Relaxed structures: YScCu2Te4

In YScCu2Te4, every Sc atom was replaced by V, Ga, In or Lu. Each began in the structure of YScCu2Te4, and the atoms and the lattice relaxed within its symmetry.

YScCu2Te4 (P2/m), relaxed in optPBE-vdW (VASP):
{"group": "P2/m", "cell": {"a": 6.942, "b": 4.308, "c": 7.494, "beta": 92.26}, "sites": [["Cu", "2m", 0.3785, 0, 0.35], ["Sc", "1f", 0, 0.5, 0.5], ["Te", "2m", 0.2413, 0, 0.6715], ["Te", "2n", 0.2584, 0.5, 0.1789], ["Y", "1a", 0, 0, 0]]}

YScCu2Te4 (P2/m), relaxed in r2SCAN+D3(BJ)-ATM (our DFT code):
{"group": "P2/m", "cell": {"a": 6.828, "b": 4.247, "c": 7.406, "beta": 92.46}, "sites": [["Cu", "2m", 0.3763, 0, 0.3522], ["Sc", "1f", 0, 0.5, 0.5], ["Te", "2m", 0.2447, 0, 0.6722], ["Te", "2n", 0.2611, 0.5, 0.1814], ["Y", "1a", 0, 0, 0]]}

YScCu2Te4 (P2/m), relaxed in HSE06 (our DFT code):
{"group": "P2/m", "cell": {"a": 6.929, "b": 4.281, "c": 7.463, "beta": 92.06}, "sites": [["Cu", "2m", 0.3828, 0, 0.3473], ["Sc", "1f", 0, 0.5, 0.5], ["Te", "2m", 0.2397, 0, 0.6682], ["Te", "2n", 0.253, 0.5, 0.182], ["Y", "1a", 0, 0, 0]]}

YScCu2Te4 (P2/m), relaxed in optB88-vdW (CP2K):
{"group": "P2/m", "cell": {"a": 6.969, "b": 4.31, "c": 7.472, "beta": 91.99}, "sites": [["Cu", "2m", 0.3814, 0, 0.3461], ["Sc", "1f", 0, 0.5, 0.5], ["Te", "2m", 0.2383, 0, 0.6702], ["Te", "2n", 0.2576, 0.5, 0.1755], ["Y", "1a", 0, 0, 0]]}

YVCu2Te4 (P2/m), spin-polarized, relaxed in PBEsol (our DFT code):
{"group": "P2/m", "cell": {"a": 6.783, "b": 4.208, "c": 7.143, "beta": 93.42}, "sites": [["Cu", "2m", 0.3988, 0, 0.342], ["Te", "2m", 0.2256, 0, 0.6561], ["Te", "2n", 0.2586, 0.5, 0.1903], ["V", "1f", 0, 0.5, 0.5], ["Y", "1a", 0, 0, 0]]}

YVCu2Te4 (P2/m), spin-polarized, relaxed in optPBE-vdW (VASP):
{"group": "P2/m", "cell": {"a": 6.976, "b": 4.287, "c": 7.307, "beta": 92.76}, "sites": [["Cu", "2m", 0.4053, 0, 0.3384], ["Te", "2m", 0.2229, 0, 0.6548], ["Te", "2n", 0.2549, 0.5, 0.188], ["V", "1f", 0, 0.5, 0.5], ["Y", "1a", 0, 0, 0]]}

YVCu2Te4 (P2/m), spin-polarized, relaxed in r2SCAN+D3(BJ)-ATM (our DFT code):
{"group": "P2/m", "cell": {"a": 6.805, "b": 4.236, "c": 7.251, "beta": 92.69}, "sites": [["Cu", "2m", 0.3972, 0, 0.3418], ["Te", "2m", 0.2281, 0, 0.6566], ["Te", "2n", 0.261, 0.5, 0.1855], ["V", "1f", 0, 0.5, 0.5], ["Y", "1a", 0, 0, 0]]}

YVCu2Te4 (P2/m), spin-polarized, relaxed in HSE06 (our DFT code):
{"group": "P2/m", "cell": {"a": 6.975, "b": 4.263, "c": 7.328, "beta": 93.01}, "sites": [["Cu", "2m", 0.4072, 0, 0.3388], ["Te", "2m", 0.2231, 0, 0.6555], ["Te", "2n", 0.2446, 0.5, 0.1986], ["V", "1f", 0, 0.5, 0.5], ["Y", "1a", 0, 0, 0]]}

YGaCu2Te4 (P2/m), unstable to distortion according to a learned potential, relaxed in PBEsol (our DFT code):
{"group": "P2/m", "cell": {"a": 6.877, "b": 4.215, "c": 7.25, "beta": 95.12}, "sites": [["Cu", "2m", 0.3999, 0, 0.3419], ["Ga", "1f", 0, 0.5, 0.5], ["Te", "2m", 0.2327, 0, 0.6595], ["Te", "2n", 0.2635, 0.5, 0.1827], ["Y", "1a", 0, 0, 0]]}

YGaCu2Te4 (P2/m), unstable to distortion according to a learned potential, relaxed in optPBE-vdW (VASP):
{"group": "P2/m", "cell": {"a": 7.069, "b": 4.296, "c": 7.425, "beta": 94.62}, "sites": [["Cu", "2m", 0.4046, 0, 0.3385], ["Ga", "1f", 0, 0.5, 0.5], ["Te", "2m", 0.2308, 0, 0.6596], ["Te", "2n", 0.2613, 0.5, 0.1777], ["Y", "1a", 0, 0, 0]]}

YGaCu2Te4 (P2/m), unstable to distortion according to a learned potential, relaxed in r2SCAN+D3(BJ)-ATM (our DFT code):
{"group": "P2/m", "cell": {"a": 6.945, "b": 4.213, "c": 7.35, "beta": 94.6}, "sites": [["Cu", "2m", 0.4058, 0, 0.3426], ["Ga", "1f", 0, 0.5, 0.5], ["Te", "2m", 0.2301, 0, 0.6579], ["Te", "2n", 0.2607, 0.5, 0.1861], ["Y", "1a", 0, 0, 0]]}

YGaCu2Te4 (P2/m), unstable to distortion according to a learned potential, relaxed in HSE06 (our DFT code):
{"group": "P2/m", "cell": {"a": 7.036, "b": 4.218, "c": 7.442, "beta": 94.01}, "sites": [["Cu", "2m", 0.411, 0, 0.3377], ["Ga", "1f", 0, 0.5, 0.5], ["Te", "2m", 0.2248, 0, 0.6548], ["Te", "2n", 0.25, 0.5, 0.191], ["Y", "1a", 0, 0, 0]]}

YInCu2Te4 (P2/m), relaxed in optPBE-vdW (VASP):
{"group": "P2/m", "cell": {"a": 7.169, "b": 4.366, "c": 7.427, "beta": 95.25}, "sites": [["Cu", "2m", 0.3958, 0, 0.3401], ["In", "1f", 0, 0.5, 0.5], ["Te", "2m", 0.2433, 0, 0.6716], ["Te", "2n", 0.263, 0.5, 0.173], ["Y", "1a", 0, 0, 0]]}

YInCu2Te4 (P2/m), relaxed in r2SCAN+D3(BJ)-ATM (our DFT code):
{"group": "P2/m", "cell": {"a": 7.044, "b": 4.288, "c": 7.345, "beta": 95.24}, "sites": [["Cu", "2m", 0.3963, 0, 0.3442], ["In", "1f", 0, 0.5, 0.5], ["Te", "2m", 0.2436, 0, 0.6703], ["Te", "2n", 0.2637, 0.5, 0.1793], ["Y", "1a", 0, 0, 0]]}

YInCu2Te4 (P2/m), relaxed in HSE06 (our DFT code):
{"group": "P2/m", "cell": {"a": 7.11, "b": 4.306, "c": 7.438, "beta": 94.39}, "sites": [["Cu", "2m", 0.4, 0, 0.3378], ["In", "1f", 0, 0.5, 0.5], ["Te", "2m", 0.2378, 0, 0.6655], ["Te", "2n", 0.2556, 0.5, 0.1798], ["Y", "1a", 0, 0, 0]]}

YLuCu2Te4 (P2/m), relaxed in optPBE-vdW (VASP):
{"group": "P2/m", "cell": {"a": 6.959, "b": 4.348, "c": 7.524, "beta": 91.77}, "sites": [["Cu", "2m", 0.364, 0, 0.3465], ["Lu", "1f", 0, 0.5, 0.5], ["Te", "2m", 0.2518, 0, 0.6763], ["Te", "2n", 0.2614, 0.5, 0.1705], ["Y", "1a", 0, 0, 0]]}

YLuCu2Te4 (P2/m), relaxed in r2SCAN+D3(BJ)-ATM (our DFT code):
{"group": "P2/m", "cell": {"a": 6.864, "b": 4.284, "c": 7.429, "beta": 92.18}, "sites": [["Cu", "2m", 0.3657, 0, 0.3502], ["Lu", "1f", 0, 0.5, 0.5], ["Te", "2m", 0.2539, 0, 0.6771], ["Te", "2n", 0.2633, 0.5, 0.1748], ["Y", "1a", 0, 0, 0]]}

YLuCu2Te4 (P2/m), relaxed in HSE06 (our DFT code):
{"group": "P2/m", "cell": {"a": 6.953, "b": 4.323, "c": 7.497, "beta": 91.62}, "sites": [["Cu", "2m", 0.3697, 0, 0.3449], ["Lu", "1f", 0, 0.5, 0.5], ["Te", "2m", 0.2506, 0, 0.6738], ["Te", "2n", 0.2571, 0.5, 0.1725], ["Y", "1a", 0, 0, 0]]}

YLuCu2Te4 (P2/m), relaxed in optB88-vdW (CP2K):
{"group": "P2/m", "cell": {"a": 6.958, "b": 4.36, "c": 7.51, "beta": 90.68}, "sites": [["Cu", "2m", 0.3644, 0, 0.3351], ["Lu", "1f", 0, 0.5, 0.5], ["Te", "2m", 0.2492, 0, 0.6711], ["Te", "2n", 0.2608, 0.5, 0.1631], ["Y", "1a", 0, 0, 0]]}
